Relaxed point defects in SrTa6O16 (Amm2)

Each is one defect in a periodic cell, named by the atoms that it adds and removes. Nearby atoms may have rearranged, and its site needn't be the most stable one. Unless it was free, the lattice is the bulk crystal's, which may come from another functional.

One O vacancy (O47Sr3Ta18, charge +2), loosely relaxed in r2SCAN:
68
Lattice="-3.8692 -5.1487 7.4327 -3.8692 5.1487 7.4327 -11.6077 0 0" pbc="T T T"
Ta -3.868 0.01 0.018
O -5.813 0.042 0.095
O -1.91 0.035 0.094
O -9.69 0.076 0.149
Ta -11.606 -0.023 3.244
Ta -7.733 -0.002 3.236
Ta -3.865 -0.012 3.198
O -9.678 0.027 3.395
O -5.799 0.139 3.429
O -1.931 0.06 3.383
O -11.636 -1.32 4.696
O -7.685 -1.285 4.733
O -3.893 -1.34 4.662
Ta -3.87 3.218 4.728
Ta -7.765 3.25 4.74
Ta -11.609 -3.279 4.77
O -13.549 -3.168 4.806
Ta -7.728 -3.234 4.811
O -5.788 -3.23 4.782
O -9.678 -3.108 4.848
O -7.833 1.335 4.763
O -3.779 1.307 4.765
O -5.804 3.167 4.829
O -11.605 1.25 4.862
Ta -11.616 3.16 5.026
Sr -13.542 -0.107 6.031
Sr -9.68 -0.145 6.049
Sr -5.795 0.077 6.01
O -11.662 -3.107 6.843
O -7.677 -3.137 6.838
O -3.873 -3.123 6.767
O -3.772 3.142 6.809
O -7.818 3.172 6.8
O -11.635 3.16 6.898
Ta -15.468 5.043 7.428
Ta -11.607 -5.064 7.502
O -15.479 -0.047 7.722
O -7.717 -0.004 7.699
O -11.631 -0.02 7.754
O -9.668 -1.78 8.101
O -9.695 1.759 8.136
O -5.789 1.814 8.062
O -13.535 1.764 8.161
Ta -15.485 -2.066 8.258
O -13.574 -1.774 8.343
O -5.782 -1.76 8.335
Ta -7.743 1.882 8.367
Ta -11.59 -1.882 8.491
Ta -7.755 -1.9 8.475
Ta -15.468 1.816 8.459
Ta -11.611 1.839 8.54
O -7.747 -3.866 9.135
O -15.486 3.878 9.146
O -7.739 3.873 9.129
O -11.595 -3.847 9.167
O -11.596 3.878 9.173
O -15.483 -3.732 9.258
O -7.707 1.471 10.214
O -11.484 -1.469 10.307
O -7.858 -1.493 10.295
O -15.485 1.429 10.295
O -11.631 1.461 10.344
O -17.298 -1.851 11.884
O -13.664 -1.837 11.888
Ta -7.733 1.854 12.057
O -11.648 0.002 12.83
O -7.695 -0.016 12.822
O -15.483 0.006 12.872

One O vacancy (O47Sr3Ta18), loosely relaxed in r2SCAN:
68
Lattice="-3.8692 -5.1487 7.4327 -3.8692 5.1487 7.4327 -11.6077 0 0" pbc="T T T"
O -9.668 -0.027 0.105
O -5.8 0.034 0.091
O -1.933 0.038 0.082
Ta -11.604 0.013 3.205
Ta -7.733 0.011 3.221
Ta -3.862 0.021 3.16
O -9.67 -0.036 3.385
O -5.793 0.029 3.369
O -1.935 0.072 3.359
O -11.654 -1.283 4.725
O -3.842 -1.291 4.682
O -11.58 1.303 4.73
O -7.749 1.305 4.718
O -3.87 1.287 4.749
O -9.667 3.21 4.749
O -13.538 -3.194 4.793
Ta -11.609 -3.226 4.784
Ta -7.741 -3.219 4.792
Ta -3.875 -3.225 4.768
O -7.71 -1.276 4.776
O -13.537 3.171 4.836
Ta -11.602 3.246 4.761
O -5.8 3.181 4.818
Ta -3.863 3.227 4.76
Ta -7.729 3.251 4.761
O -5.816 -3.116 4.948
O -9.657 -3.07 4.965
Sr -13.545 0.043 6.018
Sr -9.671 -0.03 6.031
Sr -5.787 0.002 6.016
O -11.654 -3.167 6.842
O -3.815 -3.157 6.826
O -11.584 3.148 6.83
O -7.743 3.123 6.816
O -3.876 3.145 6.841
Ta -11.61 5.134 7.444
Ta -3.873 5.144 7.43
O -15.478 -0.001 7.733
O -11.598 -0.018 7.731
O -7.73 0.015 7.697
O -9.642 -1.819 8.036
O -5.821 -1.816 8.027
O -13.527 1.768 8.137
O -13.542 -1.773 8.182
O -9.682 1.764 8.164
O -5.794 1.773 8.208
Ta -15.479 -1.896 8.438
Ta -11.599 -1.894 8.436
Ta -7.731 -1.916 8.426
Ta -15.466 1.905 8.466
Ta -11.603 1.898 8.489
Ta -7.742 1.879 8.454
O -15.463 -3.869 9.133
O -11.611 -3.887 9.145
O -7.738 -3.835 9.069
O -15.489 3.871 9.145
O -7.73 3.864 9.145
O -11.592 3.844 9.164
O -7.726 -1.588 10.287
O -15.544 -1.524 10.283
O -11.538 -1.534 10.279
O -15.384 1.532 10.32
O -11.616 1.451 10.335
O -7.804 1.504 10.309
O -15.457 0.006 12.812
O -11.613 0.021 12.806
O -7.743 -0.004 12.809
Ta -11.611 -0.006 14.848

One O vacancy (O47Sr3Ta18, charge +1, atomic moments summing to 0.6 μB), loosely relaxed in r2SCAN:
68
Lattice="-3.8692 -5.1487 7.4327 -3.8692 5.1487 7.4327 -11.6077 0 0" pbc="T T T"
Ta -3.858 -0.007 0.021
O -9.664 -0.033 0.117
O -5.81 -0.009 0.094
Ta -11.61 0.014 3.198
Ta -7.74 -0.01 3.225
Ta -3.869 -0.013 3.213
O -9.675 -0.004 3.391
O -1.936 0.005 3.392
O -5.804 0.113 3.424
O -11.619 -1.293 4.72
O -7.69 -1.288 4.739
O -3.91 -1.317 4.717
O -7.826 1.321 4.749
Ta -7.769 3.243 4.75
Ta -3.876 3.226 4.746
Ta -11.607 -3.234 4.757
Ta -7.731 -3.238 4.815
O -5.798 -3.217 4.803
O -13.549 -3.136 4.842
O -11.605 1.282 4.792
O -3.786 1.304 4.753
O -5.809 3.157 4.814
O -9.671 -3.111 4.861
Ta -11.619 3.194 4.964
Sr -13.535 -0.089 6.031
Sr -9.683 -0.108 6.036
Sr -5.802 0.085 6.03
O -7.69 -3.164 6.845
O -3.882 -3.221 6.83
O -11.642 -3.13 6.847
O -11.609 3.138 6.845
O -7.817 3.144 6.805
O -3.791 3.128 6.803
Ta -15.462 5.102 7.446
Ta -11.598 -5.074 7.474
O -5.8 5.081 7.518
O -15.473 0.028 7.746
O -11.612 -0.004 7.747
O -7.737 0.008 7.716
O -9.666 -1.781 8.078
O -5.801 1.822 8.101
O -13.544 -1.75 8.247
O -5.809 -1.731 8.235
O -13.526 1.787 8.166
O -9.691 1.771 8.163
Ta -15.483 -1.924 8.299
Ta -7.749 1.885 8.425
Ta -11.589 -1.881 8.478
Ta -7.752 -1.897 8.47
Ta -15.473 1.884 8.458
Ta -11.614 1.857 8.538
O -7.736 -3.878 9.142
O -7.755 3.864 9.147
O -15.483 -3.855 9.159
O -11.603 -3.859 9.156
O -15.48 3.858 9.152
O -11.586 3.869 9.159
O -11.494 -1.488 10.298
O -7.847 -1.506 10.288
O -15.483 1.474 10.312
O -11.634 1.463 10.344
O -7.71 1.492 10.274
O -17.336 -1.853 11.926
O -13.626 -1.84 11.919
Ta -7.734 1.875 12.151
O -15.477 0.018 12.84
O -11.639 -0.007 12.829
O -7.706 -0.022 12.817
